Relaxed crystal structures

SiTeS (I212121), relaxed in r2SCAN+rVV10:
{"group": "I2_12_12_1", "cell": {"a": 6.2, "b": 5.693, "c": 9.434}, "sites": [["Si", "4c", 0, 0.25, 0.1353], ["S", "4a", 0.1962, 0, 0.25], ["Te", "4b", 0.25, 0.5114, 0]]}

Be2SiAs2Te (I-4m2), relaxed in r2SCAN+rVV10:
{"group": "I-4m2", "cell": {"a": 3.826, "c": 16.289}, "sites": [["Si", "2a", 0, 0, 0], ["As", "4f", 0, 0.5, 0.0875], ["Be", "4e", 0, 0, 0.3401], ["Te", "2d", 0, 0.5, 0.75]]}

Si2TeS3 (C2), relaxed in r2SCAN+rVV10:
{"group": "I2", "cell": {"a": 5.953, "b": 5.613, "c": 8.99, "beta": 94.83}, "sites": [["Si", "4c", 0.7395, 0.25, 0.1289], ["S", "4c", 0.9544, 0.0043, 0.2559], ["Te", "2a", 0, 0.5118, 0], ["S", "2b", 0, 0.5314, 0.5]]}

Si2TeSe3 (C2), relaxed in r2SCAN+rVV10:
{"group": "I2", "cell": {"a": 6.037, "b": 5.872, "c": 9.356, "beta": 92.38}, "sites": [["Si", "4c", 0.7421, 0.25, 0.1277], ["Se", "4c", 0.9728, 0.0039, 0.2523], ["Te", "2a", 0, 0.5057, 0], ["Se", "2b", 0, 0.5195, 0.5]]}

Si2TeS3 (C2), relaxed in r2SCAN:
{"group": "I2", "cell": {"a": 6.067, "b": 5.689, "c": 8.992, "beta": 95.17}, "sites": [["Si", "4c", 0.74, 0.25, 0.1288], ["S", "4c", 0.9472, 0.0032, 0.2562], ["Te", "2a", 0, 0.5038, 0], ["S", "2b", 0, 0.5379, 0.5]]}

BeSiTe2 (R3m), relaxed in r2SCAN+rVV10:
{"group": "R3m", "cell": {"a": 3.927, "c": 23.273}, "sites": [["Be", "3a", 0, 0, 0], ["Si", "3a", 0, 0, 0.0967], ["Te", "3a", 0, 0, 0.3016], ["Te", "3a", 0, 0, 0.491]]}

Si2TeS3 (P2221), relaxed in r2SCAN+rVV10:
{"group": "P222_1", "cell": {"a": 5.608, "b": 9.087, "c": 5.782}, "sites": [["Si", "2c", 0, 0.1492, 0.25], ["Si", "2d", 0.5, 0.3869, 0.25], ["Te", "2a", 0.7304, 0, 0], ["S", "2b", 0.7145, 0.5, 0], ["S", "4e", 0.2455, 0.2727, 0.039]]}

Si2TeS3 (P21), relaxed in r2SCAN+rVV10:
{"group": "P2_1", "cell": {"a": 6.903, "b": 7.688, "c": 6.352, "beta": 109.04}, "sites": [["Si", "2a", 0.1261, 0.128, 0.8525], ["Si", "2a", 0.8768, 0.8632, 0.6102], ["S", "2a", 0.204, 0.8804, 0.7465], ["S", "2a", 0.7995, 0.1107, 0.7167], ["Te", "2a", 0.2824, 0.1101, 0.2657], ["S", "2a", 0.7494, 0.8544, 0.2515]]}

Si2TeS3 (P21/c), relaxed in r2SCAN+rVV10:
{"group": "P2_1/c", "cell": {"a": 13.265, "b": 7.936, "c": 6.238, "beta": 103.46}, "sites": [["Si", "4e", 0.0651, 0.1223, 0.1204], ["Te", "4e", 0.1445, 0.1142, 0.5225], ["S", "4e", 0.1001, 0.6191, 0.5008], ["Si", "4e", 0.5557, 0.1384, 0.0971], ["S", "4e", 0.6164, 0.1521, 0.4507], ["S", "4e", 0.6078, 0.6022, 0.5085]]}

Si2TeS3 (P21), relaxed in r2SCAN+rVV10:
{"group": "P2_1", "cell": {"a": 5.843, "b": 8.355, "c": 6.544, "beta": 100.57}, "sites": [["Si", "2a", 0.1326, 0, 0.3746], ["Si", "2a", 0.3672, 0.2781, 0.5973], ["Te", "2a", 0.2342, 0.2563, 0.2143], ["S", "2a", 0.2364, 0.4857, 0.7288], ["S", "2a", 0.2597, 0.0492, 0.698], ["S", "2a", 0.2666, 0.7804, 0.2775]]}
